Relaxed point defects in CdLi4Si2Te3Se4 (C2)

Each is one defect in a periodic cell, named by the atoms that it adds and removes. Nearby atoms may have rearranged, and its site needn't be the most stable one. Unless it was free, the lattice is the bulk crystal's, which may come from another functional.

Si in place of one Te atom (Cd4Li16Se16Si9Te11, charge -2), relaxed in r2SCAN+rVV10:
56
Lattice="1.2318 6.0975 -9.1083 1.2318 -6.0975 -9.1083 -12.9774 0 -0.0868" pbc="T T T"
Li -1.532 0.147 -16.673
Se -3.547 -1.324 -16.202
Si -5.379 -0.09 -15.653
Se -7.184 -1.266 -15.027
Se -0.735 1.769 -15.008
Li -9.061 0.325 -14.366
Te 1.845 -1.593 -13.673
Te -4.646 1.435 -13.707
Li -6.682 -2.761 -13.089
Li -0.226 0.323 -13.066
Li -6.761 3.334 -13.12
Se -2.104 -1.266 -12.397
Se -8.552 1.77 -12.419
Si -10.454 3.042 -12.091
Si -10.397 -3.151 -11.823
Si -3.907 -0.093 -11.767
Se 0.754 -4.392 -11.235
Se -5.737 -1.329 -11.214
Se 0.813 1.637 -11.223
Li -7.749 0.151 -10.752
Li -1.085 3.188 -10.82
Li -1.154 -2.853 -10.668
Te -9.64 4.446 -10.06
Te -9.642 -1.634 -9.959
Te -3.135 1.493 -9.975
Te -3.132 -4.627 -9.95
Cd -11.672 -6.018 -9.21
Cd -5.276 3.144 -9.19
Cd -5.232 -2.956 -9.111
Cd 1.165 0.082 -9.109
Te -7.378 1.474 -8.361
Te -0.875 4.461 -8.36
Te -7.385 -4.599 -8.334
Te -0.869 -1.644 -8.259
Li -9.359 3.243 -7.65
Li -2.745 0.16 -7.561
Li -9.441 -2.896 -7.496
Se -11.329 -4.459 -7.102
Se -11.268 1.706 -7.086
Se -4.774 -1.308 -7.041
Si -6.634 -0.087 -6.528
Si -0.119 2.944 -6.499
Si -0.062 -3.057 -6.24
Se -8.488 -1.187 -5.896
Se -1.943 1.806 -5.836
Li -3.757 -2.77 -5.193
Li -10.566 0.151 -5.165
Li -3.837 3.335 -5.227
Si -12.356 -1.644 -4.657
Te -5.874 1.455 -4.598
Li -1.179 0.142 -4.053
Se -9.808 1.806 -3.373
Se -3.267 -1.192 -3.305
Si -5.114 -0.087 -2.673
Se -6.971 -1.308 -2.155
Li -9.001 0.164 -1.643

Si in place of one Li atom (Cd4Li15Se16Si9Te12, charge +3), loosely relaxed in r2SCAN+rVV10:
56
Lattice="1.2318 6.0975 -9.1083 1.2318 -6.0975 -9.1083 -12.9774 0 -0.0868" pbc="T T T"
Li -1.621 0.249 -16.664
Se -3.658 -1.229 -16.279
Si -5.425 -0.043 -15.557
Se -7.284 -1.138 -15.036
Se -0.371 1.71 -15.003
Li -9.186 0.283 -14.345
Te -4.575 1.514 -13.733
Te 1.822 -1.597 -13.509
Li -6.674 -2.735 -13.223
Li -6.728 3.145 -13.052
Li -0.188 0.307 -12.93
Se -2.102 -1.234 -12.466
Se -8.646 1.676 -12.412
Si -10.397 -3.242 -11.794
Si -3.878 -0.058 -11.799
Si -10.388 2.912 -11.751
Se -5.736 -1.306 -11.383
Se 0.775 -4.437 -11.108
Se 0.715 1.768 -11.113
Li -1.228 -2.887 -10.785
Li -7.587 0.191 -10.725
Li -1.253 3.286 -10.595
Te -3.161 -4.719 -10.053
Te -9.677 -1.541 -9.892
Te -3.155 1.433 -9.911
Te -9.513 4.402 -9.929
Cd -5.08 -2.849 -9.372
Cd -5.295 3.086 -9.175
Cd -11.654 6.03 -9.244
Cd 1.077 0.298 -8.958
Te -7.333 -4.541 -8.454
Te -0.896 -1.563 -8.326
Te -7.431 1.41 -8.338
Te -0.845 4.584 -8.182
Si -9.18 -2.925 -7.816
Li -2.845 0.194 -7.475
Li -9.337 3.196 -7.486
Se -11.025 -4.208 -7.186
Se -4.747 -1.475 -7.126
Se -11.302 1.757 -6.942
Si -6.555 -0.227 -6.682
Si -0.015 -2.948 -6.462
Si -0.177 2.987 -6.361
Se -8.512 -1.508 -6.088
Se -2.032 1.869 -5.799
Li -3.602 -2.89 -5.271
Li -4 3.386 -5.266
Li -10.341 0.276 -5.178
Te -6.025 1.243 -4.679
Te -12.32 -1.549 -4.531
Li -1.511 0.31 -3.916
Se -3.333 -1.336 -3.331
Se -9.739 1.839 -3.288
Si -5.176 -0.225 -2.73
Se -7.031 -1.413 -2.162
Li -8.97 0.098 -1.735

Si in place of one Cd atom (Cd3Li16Se16Si9Te12, charge +2), loosely relaxed in r2SCAN+rVV10:
56
Lattice="1.2318 6.0975 -9.1083 1.2318 -6.0975 -9.1083 -12.9774 0 -0.0868" pbc="T T T"
Li -1.729 0.164 -16.684
Se -3.595 -1.396 -16.119
Si -5.391 -0.116 -15.574
Se -0.752 1.723 -14.994
Se -7.242 -1.222 -14.925
Li -9.085 0.295 -14.178
Te -4.64 1.423 -13.658
Te 1.814 -1.676 -13.494
Li -6.684 -2.777 -13.051
Li -6.659 3.345 -13.119
Li -0.234 0.293 -13.016
Se -2.07 -1.252 -12.358
Se -8.631 1.965 -12.255
Si -10.548 3.019 -11.812
Si -10.326 -3.226 -11.68
Si -3.898 -0.109 -11.728
Se -5.719 -1.353 -11.202
Se 0.656 1.766 -11.155
Se -5.71 4.69 -11.226
Se 0.75 -4.577 -10.973
Li -7.662 0.16 -10.75
Li -1.281 -2.927 -10.701
Li -1.318 3.271 -10.729
Te -3.188 -4.661 -9.947
Te -9.634 -1.593 -9.926
Te -3.126 1.435 -9.886
Te -9.836 4.727 -9.912
Si 1.217 -5.947 -9.1
Cd -5.271 -2.958 -9.108
Cd 1.204 0.102 -9.099
Cd -5.263 3.088 -9.113
Te -7.412 1.434 -8.36
Te -0.721 4.72 -8.367
Te -7.366 -4.666 -8.299
Te -0.933 -1.593 -8.343
Li -9.276 -2.921 -7.564
Li -2.887 0.157 -7.498
Li -9.235 3.273 -7.539
Se -11.302 -4.572 -7.304
Se -11.213 1.767 -7.136
Se -4.822 -1.353 -7.023
Si -0.225 -3.228 -6.601
Si -6.65 -0.11 -6.515
Si -0.005 3.022 -6.465
Se -1.924 1.976 -6.007
Se -8.483 -1.251 -5.893
Li -10.314 0.314 -5.277
Li -3.865 -2.786 -5.178
Li -3.898 3.342 -5.13
Te 0.629 -1.689 -4.703
Te -5.914 1.426 -4.584
Li -1.448 0.284 -4.111
Se -3.301 -1.206 -3.325
Se -9.801 1.717 -3.273
Si -5.158 -0.113 -2.671
Li -8.811 0.168 -1.578

Cd in place of one Li atom (Cd9Li31Se32Si16Te24, charge +1), loosely relaxed in r2SCAN+rVV10:
112
Lattice="11.7456 0 9.195 1.2318 12.195 -9.1083 -1.2318 12.195 9.1083" pbc="T T T"
Se 1.661 13.849 -7.009
Li 2.638 12.447 -5.121
Te 0.622 16.682 -4.546
Se 3.182 7.901 -3.265
Se 3.19 13.987 -3.258
Si 1.359 9.048 -2.634
Si 7.852 12.076 -2.58
Si 1.37 15.134 -2.619
Se 6.018 10.851 -2.044
Li 4.13 6.321 -1.584
Li 4.069 12.369 -1.559
Li 4.07 18.471 -1.561
Te 2.07 4.633 -0.905
Te 2.136 10.597 -0.813
Te 8.615 13.642 -0.765
Te 2.142 16.698 -0.809
Cd 6.493 9.229 0.04
Cd 0.004 12.271 -0.002
Cd 0.005 18.364 -0.004
Cd 6.487 15.317 0.059
Te 4.355 13.646 0.849
Te 4.358 19.747 0.848
Te 4.346 7.543 0.851
Te 10.833 10.6 0.893
Cd 2.501 3.202 1.481
Li 2.424 9.338 1.605
Li 2.427 15.42 1.603
Li 2.426 21.504 1.608
Li 8.904 12.374 1.652
Se 6.962 4.739 2.13
Se 0.473 7.829 2.093
Se 6.954 10.851 2.124
Se 0.474 13.905 2.077
Se 6.96 16.955 2.131
Se 0.467 20 2.076
Si 5.155 5.999 2.655
Si 11.613 9.033 2.702
Si 5.122 12.084 2.661
Si 11.598 15.178 2.718
Si 5.127 18.185 2.664
Se 9.788 7.891 3.324
Se 3.298 10.947 3.298
Se 9.801 14 3.34
Se 3.3 17.045 3.289
Se 3.3 23.151 3.28
Se 3.309 4.856 3.372
Li 1.412 12.486 3.941
Li 1.415 18.582 3.934
Li 7.919 3.323 3.991
Li 1.371 6.405 3.953
Li 7.9 9.425 3.976
Li 7.895 15.529 3.99
Li 7.906 21.62 3.995
Te 5.887 1.441 4.601
Te 5.866 7.521 4.598
Te -0.614 10.589 4.561
Te 12.353 10.577 4.63
Te 5.874 13.622 4.589
Te 5.872 19.734 4.587
Li 10.322 6.383 5.235
Li 3.844 9.433 5.199
Li 3.856 15.528 5.182
Li 10.329 18.586 5.249
Li 3.843 21.63 5.198
Li 3.872 3.292 5.264
Li 10.337 12.483 5.252
Se 8.443 4.841 5.892
Se 1.96 7.894 5.852
Se 8.45 10.942 5.874
Se 1.954 14.012 5.861
Se 8.446 17.045 5.89
Se 8.447 23.136 5.901
Si 0.107 15.13 6.446
Si 6.622 5.981 6.529
Si 0.129 9.031 6.474
Si 6.63 12.083 6.511
Si 6.628 18.199 6.51
Se 4.796 16.956 7.041
Se 4.793 4.757 7.084
Se 11.256 7.83 7.079
Se 4.81 10.841 7.062
Se 11.285 13.905 7.107
Se 11.279 19.998 7.111
Li 2.821 12.314 7.463
Li 9.307 3.219 7.58
Li 9.311 9.341 7.58
Li 9.335 15.426 7.575
Li 9.322 21.509 7.587
Te 7.398 7.55 8.334
Te 0.914 10.58 8.298
Te 7.428 13.627 8.333
Te 7.385 19.743 8.345
Cd 5.262 9.207 9.146
Cd 5.367 15.367 9.1
Cd 11.657 6.272 9.204
Te 3.289 13.576 9.876
Te 9.603 4.509 9.988
Te 9.615 10.599 10
Te 9.613 16.689 9.994
Li 7.666 6.285 10.757
Li 7.684 12.363 10.757
Li 7.686 18.459 10.752
Se 5.733 10.842 11.232
Si 10.378 9.055 11.829
Si 3.921 12.067 11.81
Si 10.383 15.127 11.807
Se 8.562 7.896 12.444
Se 8.562 13.983 12.439
Te 11.124 16.685 13.727
Li 9.099 12.479 14.356
Se 10.039 13.908 16.23
Cd 10.506 12.214 18.255

One interstitial Li atom (Cd8Li33Se32Si16Te24, charge +1), relaxed in r2SCAN+rVV10:
113
Lattice="11.7456 0 9.195 1.2318 12.195 -9.1083 -1.2318 12.195 9.1083" pbc="T T T"
Se 1.706 13.91 -7.016
Li 2.644 12.485 -5.155
Te 0.617 10.588 -4.556
Se 3.178 7.907 -3.25
Se 3.185 14 -3.244
Si 1.353 9.049 -2.626
Si 7.855 12.084 -2.589
Si 1.352 15.138 -2.633
Se 6.022 10.871 -2.028
Li 4.058 6.283 -1.566
Li 4.046 12.364 -1.566
Li 3.947 18.443 -1.633
Te 2.141 4.503 -0.806
Te 2.116 10.604 -0.803
Te 8.668 13.635 -0.78
Te 2.095 16.684 -0.794
Cd 0.01 0.089 0.006
Cd 0.02 6.186 -0.006
Cd 6.489 9.218 0.044
Cd 6.49 15.157 0.043
Te 4.347 7.557 0.848
Te 10.86 10.603 0.891
Te 4.31 13.635 0.867
Te 4.359 19.779 0.851
Li 2.42 3.24 1.62
Li 2.416 9.329 1.606
Li 2.394 15.429 1.623
Li 2.373 21.567 1.6
Li 8.929 12.363 1.653
Se 6.959 4.772 2.123
Se 0.467 7.814 2.08
Se 6.954 10.872 2.117
Se 0.458 13.903 2.085
Se 6.926 16.982 2.1
Se 0.472 20.005 2.09
Si 5.123 5.993 2.656
Si 11.62 9.048 2.712
Si 5.118 12.082 2.673
Si 11.62 15.135 2.718
Si 5.085 18.223 2.734
Se 3.31 4.854 3.32
Se 9.794 7.906 3.334
Se 3.294 10.944 3.301
Se 9.787 13.999 3.33
Se 3.278 17.055 3.318
Se 3.304 23.144 3.297
Li 1.403 6.387 3.933
Li 1.406 12.487 3.947
Li 7.899 3.336 3.97
Li 7.919 9.456 3.969
Li 7.909 15.527 3.975
Li 1.376 18.59 3.968
Li 7.911 21.631 3.991
Te 5.871 1.447 4.609
Te 5.877 7.563 4.561
Te -0.615 10.595 4.551
Te 5.872 13.64 4.579
Te 12.36 16.686 4.637
Te 5.869 19.758 4.627
Li 3.832 3.332 5.221
Li 10.364 6.396 5.227
Li 3.832 9.437 5.204
Li 10.33 12.486 5.243
Li 3.843 15.531 5.226
Li 3.822 21.652 5.227
Li 10.339 18.584 5.263
Se 1.943 7.912 5.835
Se 1.954 14.002 5.848
Se 8.462 4.862 5.877
Se 8.437 10.949 5.897
Se 8.431 17.05 5.874
Se 8.447 23.14 5.892
Si 6.654 6.031 6.46
Si 0.119 9.053 6.478
Si 6.626 12.116 6.514
Si 0.131 15.142 6.483
Si 6.618 18.189 6.536
Se 4.775 10.894 7.033
Se 4.818 4.784 7.097
Se 11.272 7.807 7.107
Se 11.27 13.909 7.106
Se 4.785 16.965 7.075
Se 11.278 20.008 7.117
Li 2.821 12.398 7.548
Li 9.349 3.234 7.57
Li 9.37 9.373 7.596
Li 9.324 15.436 7.575
Li 9.328 21.526 7.588
Te 7.385 7.584 8.346
Te 0.906 10.614 8.292
Te 7.393 13.663 8.34
Te 7.399 19.752 8.346
Li 5.254 6.122 9.152
Cd 5.256 9.378 9.153
Cd 11.737 12.285 9.191
Cd 5.257 15.33 9.152
Cd 11.726 18.382 9.203
Te 9.651 4.486 9.988
Te 9.609 10.613 10.013
Te 3.12 13.663 9.964
Te 9.603 16.697 10.001
Li 7.799 6.245 10.827
Li 7.692 12.396 10.755
Li 7.686 18.476 10.76
Se 5.737 10.896 11.273
Si 10.39 9.051 11.824
Si 3.883 12.115 11.788
Si 10.377 15.14 11.817
Se 8.566 7.911 12.466
Se 8.554 14.001 12.453
Te 11.128 16.675 13.745
Li 9.104 12.487 14.356
Se 10.056 13.9 16.221

Li in place of one Cd atom (Cd7Li33Se32Si16Te24, charge -1), relaxed in r2SCAN+rVV10:
112
Lattice="11.7456 0 9.195 1.2318 12.195 -9.1083 -1.2318 12.195 9.1083" pbc="T T T"
Se 1.655 13.866 -7.092
Li 2.609 12.5 -5.228
Se 3.184 7.896 -3.252
Se 3.172 13.974 -3.272
Si 1.348 9.042 -2.645
Si 7.865 12.081 -2.583
Si 1.358 15.135 -2.639
Se 6.031 10.848 -2.041
Li 4.054 6.268 -1.565
Li 4.065 12.363 -1.576
Li 4.063 18.46 -1.557
Te 2.136 4.499 -0.824
Te 2.128 10.592 -0.814
Te 8.641 13.639 -0.769
Te 2.132 16.676 -0.808
Li 0.002 0.155 -0.007
Cd 0.002 6.152 -0.001
Cd 6.519 9.226 0.048
Cd 0.003 12.273 -0.001
Cd 6.514 15.313 0.043
Cd 0.005 18.371 -0.002
Te 4.377 7.553 0.848
Te 4.368 13.645 0.847
Te 10.937 10.613 0.89
Te 4.335 19.754 0.858
Li 2.357 3.199 1.603
Li 2.428 9.312 1.6
Li 8.99 12.321 1.642
Li 2.426 15.405 1.605
Li 2.357 21.539 1.566
Se 6.962 4.747 2.125
Se 0.47 7.798 2.074
Se 6.976 10.862 2.125
Se 0.469 13.894 2.087
Se 6.96 16.957 2.124
Se 0.449 19.968 2.095
Si 5.129 5.978 2.665
Si 11.579 9.027 2.674
Si 5.138 12.082 2.664
Si 11.642 15.107 2.703
Si 5.124 18.186 2.66
Se 3.304 4.829 3.276
Se 3.313 10.935 3.289
Se 9.782 13.999 3.334
Se 3.305 17.034 3.29
Se 3.289 23.135 3.287
Se 9.781 7.856 3.357
Li 1.404 6.357 3.931
Li 1.413 18.569 3.947
Li 7.912 3.322 3.991
Li 7.911 9.419 3.98
Li 1.415 12.47 3.957
Li 7.901 15.525 3.983
Li 7.906 21.627 3.993
Te -0.604 16.678 4.546
Te 5.872 1.428 4.596
Te 5.872 7.519 4.595
Te -0.604 10.565 4.566
Te 12.349 10.565 4.623
Te 5.872 13.627 4.595
Te 12.346 16.674 4.643
Te 5.87 19.722 4.596
Li 3.834 3.322 5.202
Li 3.837 9.421 5.212
Li 10.333 12.472 5.233
Li 3.845 15.528 5.205
Li 10.334 18.57 5.244
Li 3.84 21.629 5.198
Li 10.341 6.362 5.26
Se 1.968 7.855 5.83
Se 8.445 4.831 5.914
Se 8.436 10.937 5.9
Se 1.964 14.002 5.852
Se 8.442 17.034 5.897
Se 8.459 23.136 5.901
Si 6.617 5.977 6.525
Si 0.17 9.026 6.513
Si 6.609 12.082 6.526
Si 0.103 15.108 6.484
Si 6.622 18.183 6.529
Se 4.786 4.747 7.068
Se 11.277 7.799 7.12
Se 4.772 10.865 7.067
Se 11.278 13.892 7.106
Se 4.786 16.956 7.068
Se 11.303 19.967 7.096
Li 2.76 12.328 7.545
Li 9.389 3.2 7.589
Li 9.319 9.313 7.59
Li 9.322 15.406 7.584
Li 9.389 21.534 7.619
Te 7.373 7.55 8.34
Te 0.813 10.615 8.294
Te 7.382 13.643 8.342
Te 7.415 19.75 8.33
Cd 5.231 9.228 9.144
Cd 5.238 15.314 9.149
Te 9.612 4.503 10.013
Te 9.622 10.595 10.003
Te 3.109 13.642 9.958
Te 9.619 16.683 9.994
Li 7.684 18.46 10.747
Li 7.691 6.269 10.755
Li 7.683 12.363 10.764
Se 5.718 10.849 11.233
Si 10.398 9.042 11.835
Si 3.882 12.083 11.774
Si 10.388 15.139 11.827
Se 8.562 7.896 12.442
Se 8.575 13.976 12.459
Li 9.137 12.504 14.415
Se 10.091 13.868 16.28
